Relaxed crystal structures

Ag4CuBr5 (R3m), relaxed in r2SCAN:
{"group": "R3m", "cell": {"a": 4.23, "c": 55.136}, "sites": [["Ag", "3a", 0, 0, 0], ["Ag", "3a", 0, 0, 0.1948], ["Ag", "3a", 0, 0, 0.4026], ["Ag", "3a", 0, 0, 0.5974], ["Cu", "3a", 0, 0, 0.8015], ["Br", "3a", 0, 0, 0.1465], ["Br", "3a", 0, 0, 0.3545], ["Br", "3a", 0, 0, 0.5493], ["Br", "3a", 0, 0, 0.7571], ["Br", "3a", 0, 0, 0.9519]]}

Pb4SnS5 (R-3m), relaxed in r2SCAN:
{"group": "R-3m", "cell": {"a": 4.202, "c": 51.473}, "sites": [["Sn", "3a", 0, 0, 0], ["Pb", "6c", 0, 0, 0.3989], ["Pb", "6c", 0, 0, 0.7996], ["S", "6c", 0, 0, 0.6984], ["S", "6c", 0, 0, 0.0993], ["S", "3b", 0, 0, 0.5]]}
